Relaxed surfaces of DyPtP (P-6m2)

Miller indices refer to the conventional cell with roughly a = 4.1 Å, c = 3.9 Å. A slab's termination, or an adsorbate's site, needn't be the most stable one. Unless it was free, the lattice is the bulk crystal's, which may come from another functional.

A (10-11) slab with N added as an adsorbate (Dy6NP6Pt6), relaxed in RPBE with the first 10 atoms held:
19
Lattice="2.0741 5.3328 0 -6.2223 5.3328 0 0 0 21.535" pbc="T T F"
Pt -4.148 5.848 6.657
Pt 0 5.848 6.657
P -2.074 4.916 6.999
P -4.148 10.248 6.999
Dy 0 2.692 7.05
Dy -2.074 8.025 7.05
Pt -2.074 3.562 9.075
Pt -4.148 8.895 9.075
Dy -4.148 5.825 9.518
Dy 0 5.825 9.518
P 0.002 2.613 9.903
P -2.076 7.971 9.944
Pt 0.047 1.049 11.723
Pt -2.131 6.234 11.666
Dy -2.251 3.299 12.222
Dy -4.084 8.718 12.168
P 0.014 5.544 12.551
P -4.163 5.654 12.671
N -4.194 4.037 13.084

A (10-11) slab with N added as an adsorbate (Dy6NP6Pt6), relaxed in RPBE with the first 10 atoms held:
19
Lattice="2.0741 5.3328 0 -6.2223 5.3328 0 0 0 21.535" pbc="T T F"
P -4.148 5.588 6.57
P 0 5.588 6.57
Dy -2.074 3.481 6.988
Dy -4.148 8.814 6.988
Pt 0 1.195 7.25
Pt -2.074 6.528 7.25
P 0 2.756 9.075
P -2.074 8.089 9.075
Dy -4.148 5.825 9.518
Dy 0 5.825 9.518
Pt -4.152 9.056 9.902
Pt -2.072 3.623 9.968
P -4.147 10.37 11.97
Dy 0.107 2.766 12.102
P -2.024 4.804 12.109
Dy -2.167 8.08 12.05
Pt -4.098 5.787 12.346
Pt -0.002 5.909 12.375
N -4.135 8.92 12.846
